Relaxed structures: P63mc ZnO(11-20) on Pnma BaCO3(101)

2 cells of ZnO(11-20) on 1 of BaCO3(101), with [0001] along [010]; the film is strained by +2.3% and −2.6% in the plane and +0.4% along its normal. The learned potential PET-MAD placed the film on the substrate, for up to three pairs of terminations. DFT then relaxed up to 6 Å on each side of the interface, with the rest of the substrate held and the rest of the film rigid, and the same atoms of each slab alone.

The interface (16 Ba, 16 C, 104 O and 56 Zn atoms), relaxed in r2SCAN+rVV10:
192
Lattice="5.3228 0 0 0 10.9029 0 0 0 56" pbc="T T F"
O 2.86 10.708 6.862
O 5.108 10.702 6.873
C 3.984 0.339 7.162
Ba 1.323 2.091 7.227
O 0.213 4.519 7.678
O 2.439 4.506 7.693
O 3.985 1.497 7.774
C 1.327 5.086 7.952
Ba 1.328 8.829 7.968
O 1.331 6.248 8.551
O 3.989 8.286 8.816
Ba 3.989 5.659 9.577
C 3.989 9.294 9.612
O 1.33 2.111 9.847
O 2.875 9.822 9.991
O 5.105 9.817 9.996
C 1.33 3.216 10.524
Ba 3.992 1.452 10.555
O 2.446 3.745 10.881
O 0.215 3.75 10.875
O 2.871 7.011 11.895
O 5.113 7.011 11.895
Ba 1.331 9.323 12.218
C 3.992 7.542 12.267
O 0.21 0.952 12.759
O 2.452 0.952 12.759
O 3.992 8.628 12.971
C 1.331 1.482 13.133
Ba 1.331 5.095 13.079
O 1.331 2.512 13.917
O 3.992 4.622 13.987
Ba 3.992 2.038 14.825
C 3.992 5.652 14.771
O 1.331 9.408 14.933
O 2.871 6.181 15.145
O 5.113 6.181 15.145
C 1.331 10.495 15.637
Ba 3.992 8.714 15.686
O 0.21 0.122 16.009
O 2.452 0.122 16.009
O 2.871 3.404 17.025
O 5.113 3.404 17.025
Ba 1.331 5.716 17.348
C 3.992 3.935 17.397
O 0.21 8.248 17.889
O 2.452 8.248 17.889
O 3.992 5.021 18.101
Ba 1.331 1.488 18.209
C 1.331 8.778 18.263
O 1.331 9.807 19.047
O 3.992 1.014 19.117
C 3.992 2.044 19.901
Ba 3.992 9.334 19.955
O 1.331 5.801 20.063
O 2.871 2.574 20.275
O 5.113 2.574 20.275
Ba 3.992 5.106 20.816
C 1.331 6.887 20.767
O 0.223 7.429 21.133
O 2.451 7.404 21.148
O 5.146 10.642 22.178
O 2.908 10.653 22.244
Ba 1.34 2.095 22.5
C 4.041 0.269 22.58
O 0.243 4.741 22.91
O 2.462 4.578 23.069
O 4.068 1.352 23.283
C 1.35 5.148 23.414
Ba 1.366 8.671 23.361
O 4.08 8.002 24.071
O 1.364 6.096 24.287
O 0.636 3.254 25.245
Ba 3.992 5.418 25.159
C 4.191 8.516 25.25
O 1.717 1.316 25.34
O 4.975 9.503 25.451
C 1.666 2.59 25.559
Ba 4.395 1.094 25.98
O 2.724 3.17 26.072
O 3.498 7.959 26.199
O 3.594 5.043 28.014
Zn 2.984 8.634 27.978
O 0.791 2.96 28.133
Zn 2.659 3.349 28.146
O 1.101 8.424 28.148
O 3.703 10.475 28.082
Zn 0.04 4.641 28.448
Zn 0.165 9.98 28.397
Zn 2.894 0.389 29.642
O 3.51 2.274 29.597
Zn 2.933 5.91 29.638
O 3.672 7.716 29.645
O 0.933 0.298 29.72
Zn 0.163 2.088 29.734
O 0.97 5.724 29.735
Zn 0.318 7.566 29.681
O 0.897 3.04 31.316
Zn 2.873 3.103 31.279
O 3.587 4.948 31.275
O 0.962 8.499 31.324
Zn 2.936 8.555 31.266
O 3.601 10.415 31.291
Zn 0.234 4.886 31.375
Zn 0.249 10.327 31.358
O 0.934 0.348 32.94
Zn 2.907 0.362 32.917
Zn 0.224 2.18 32.941
O 3.573 2.218 32.901
O 0.942 5.798 32.942
Zn 2.917 5.818 32.912
Zn 0.245 7.639 32.927
O 3.595 7.665 32.911
O 0.925 3.073 34.541
Zn 2.902 3.08 34.541
Zn 0.241 4.919 34.541
O 3.585 4.926 34.542
O 0.925 8.524 34.541
Zn 2.902 8.531 34.541
Zn 0.241 10.37 34.541
O 3.585 10.377 34.542
O 0.925 0.347 36.164
Zn 2.902 0.354 36.164
Zn 0.241 2.193 36.164
O 3.585 2.2 36.164
O 0.925 5.798 36.164
Zn 2.902 5.806 36.164
Zn 0.241 7.644 36.164
O 3.585 7.652 36.164
O 0.925 3.073 37.786
Zn 2.902 3.08 37.787
Zn 0.241 4.919 37.787
O 3.585 4.926 37.787
O 0.925 8.524 37.786
Zn 2.902 8.531 37.787
Zn 0.241 10.37 37.787
O 3.585 10.377 37.787
O 0.925 0.347 39.409
Zn 2.902 0.354 39.409
Zn 0.241 2.193 39.409
O 3.585 2.2 39.41
O 0.925 5.798 39.409
Zn 2.902 5.806 39.409
Zn 0.241 7.644 39.409
O 3.585 7.652 39.41
O 0.925 3.073 41.032
Zn 2.902 3.08 41.032
Zn 0.241 4.919 41.032
O 3.585 4.926 41.032
O 0.925 8.524 41.032
Zn 2.902 8.531 41.032
Zn 0.241 10.37 41.032
O 3.585 10.377 41.032
O 0.925 0.347 42.654
Zn 2.902 0.354 42.655
Zn 0.241 2.193 42.654
O 3.585 2.2 42.655
O 0.925 5.798 42.654
Zn 2.902 5.806 42.655
Zn 0.241 7.644 42.654
O 3.585 7.652 42.655
O 0.925 3.073 44.277
Zn 2.902 3.08 44.277
Zn 0.241 4.919 44.277
O 3.585 4.926 44.278
O 0.925 8.524 44.277
Zn 2.902 8.531 44.277
Zn 0.241 10.37 44.277
O 3.585 10.377 44.278
O 0.916 0.332 45.905
Zn 2.891 0.374 45.872
Zn 0.229 2.175 45.874
O 3.577 2.219 45.906
O 0.916 5.783 45.905
Zn 2.891 5.825 45.872
Zn 0.229 7.627 45.874
O 3.577 7.67 45.906
O 0.929 3.046 47.511
O 3.591 4.96 47.511
O 0.929 8.497 47.511
O 3.591 10.412 47.511
Zn 2.9 3.132 47.556
Zn 0.238 4.873 47.558
Zn 2.9 8.584 47.556
Zn 0.238 10.324 47.558
Zn 2.75 0.591 48.893
Zn 0.086 1.966 48.896
Zn 2.75 6.042 48.893
Zn 0.086 7.418 48.896
O 0.932 0.316 49.132
O 3.592 2.245 49.134
O 0.932 5.767 49.132
O 3.592 7.696 49.134

The strained slab of P63mc ZnO(11-20) alone (56 O and 56 Zn atoms), relaxed in r2SCAN+rVV10:
112
Lattice="5.3228 0 0 0 10.9029 0 0 0 34.56" pbc="T T F"
O 0.946 3.037 6.75
O 3.607 4.966 6.747
O 0.947 8.488 6.749
O 3.607 10.418 6.747
Zn 2.763 3.313 6.988
Zn 0.1 4.688 6.986
Zn 2.763 8.764 6.989
Zn 0.1 10.14 6.985
Zn 2.914 0.403 8.325
Zn 0.253 2.143 8.322
Zn 2.914 5.854 8.325
Zn 0.253 7.594 8.322
O 0.944 0.317 8.371
O 3.606 2.23 8.37
O 0.944 5.768 8.371
O 3.606 7.682 8.371
O 0.931 3.054 9.975
Zn 2.905 3.097 10.009
Zn 0.243 4.897 10.008
O 3.591 4.942 9.974
O 0.93 8.505 9.975
Zn 2.905 8.548 10.01
Zn 0.243 10.348 10.008
O 3.591 10.393 9.974
O 0.937 0.342 11.608
Zn 2.913 0.353 11.601
Zn 0.251 2.185 11.599
O 3.598 2.198 11.607
O 0.937 5.794 11.608
Zn 2.913 5.805 11.601
Zn 0.252 7.637 11.599
O 3.598 7.649 11.607
O 0.932 3.068 13.22
Zn 2.909 3.075 13.221
Zn 0.248 4.914 13.221
O 3.592 4.921 13.221
O 0.932 8.519 13.22
Zn 2.909 8.527 13.221
Zn 0.248 10.365 13.221
O 3.592 10.373 13.221
O 0.932 0.342 14.843
Zn 2.909 0.349 14.843
Zn 0.248 2.188 14.843
O 3.592 2.195 14.844
O 0.932 5.794 14.843
Zn 2.909 5.801 14.843
Zn 0.248 7.64 14.843
O 3.592 7.647 14.844
O 0.932 3.068 16.466
Zn 2.909 3.075 16.466
Zn 0.248 4.914 16.466
O 3.592 4.921 16.466
O 0.932 8.519 16.466
Zn 2.909 8.527 16.466
Zn 0.248 10.365 16.466
O 3.592 10.373 16.466
O 0.932 0.342 18.088
Zn 2.909 0.349 18.089
Zn 0.248 2.188 18.089
O 3.592 2.195 18.089
O 0.932 5.794 18.088
Zn 2.909 5.801 18.089
Zn 0.248 7.64 18.089
O 3.592 7.647 18.089
O 0.932 3.068 19.711
Zn 2.909 3.075 19.711
Zn 0.248 4.914 19.711
O 3.592 4.921 19.712
O 0.932 8.519 19.711
Zn 2.909 8.527 19.711
Zn 0.248 10.365 19.711
O 3.592 10.373 19.712
O 0.932 0.342 21.334
Zn 2.909 0.349 21.334
Zn 0.248 2.188 21.334
O 3.592 2.195 21.334
O 0.932 5.794 21.334
Zn 2.909 5.801 21.334
Zn 0.248 7.64 21.334
O 3.592 7.647 21.334
O 0.932 3.068 22.956
Zn 2.909 3.075 22.957
Zn 0.248 4.914 22.956
O 3.592 4.921 22.957
O 0.932 8.519 22.956
Zn 2.909 8.527 22.957
Zn 0.248 10.365 22.956
O 3.592 10.373 22.957
O 0.923 0.327 24.584
Zn 2.898 0.369 24.552
Zn 0.236 2.171 24.553
O 3.584 2.214 24.586
O 0.923 5.778 24.584
Zn 2.898 5.821 24.552
Zn 0.236 7.622 24.553
O 3.584 7.665 24.586
O 0.936 3.041 26.19
Zn 2.907 3.128 26.235
Zn 0.245 4.868 26.237
O 3.598 4.955 26.191
O 0.936 8.492 26.19
Zn 2.907 8.579 26.235
Zn 0.245 10.319 26.237
O 3.598 10.407 26.191
Zn 2.757 0.586 27.572
Zn 0.093 1.961 27.575
Zn 2.757 6.037 27.572
Zn 0.093 7.413 27.575
O 0.939 0.311 27.811
O 3.599 2.24 27.813
O 0.939 5.762 27.811
O 3.599 7.691 27.813
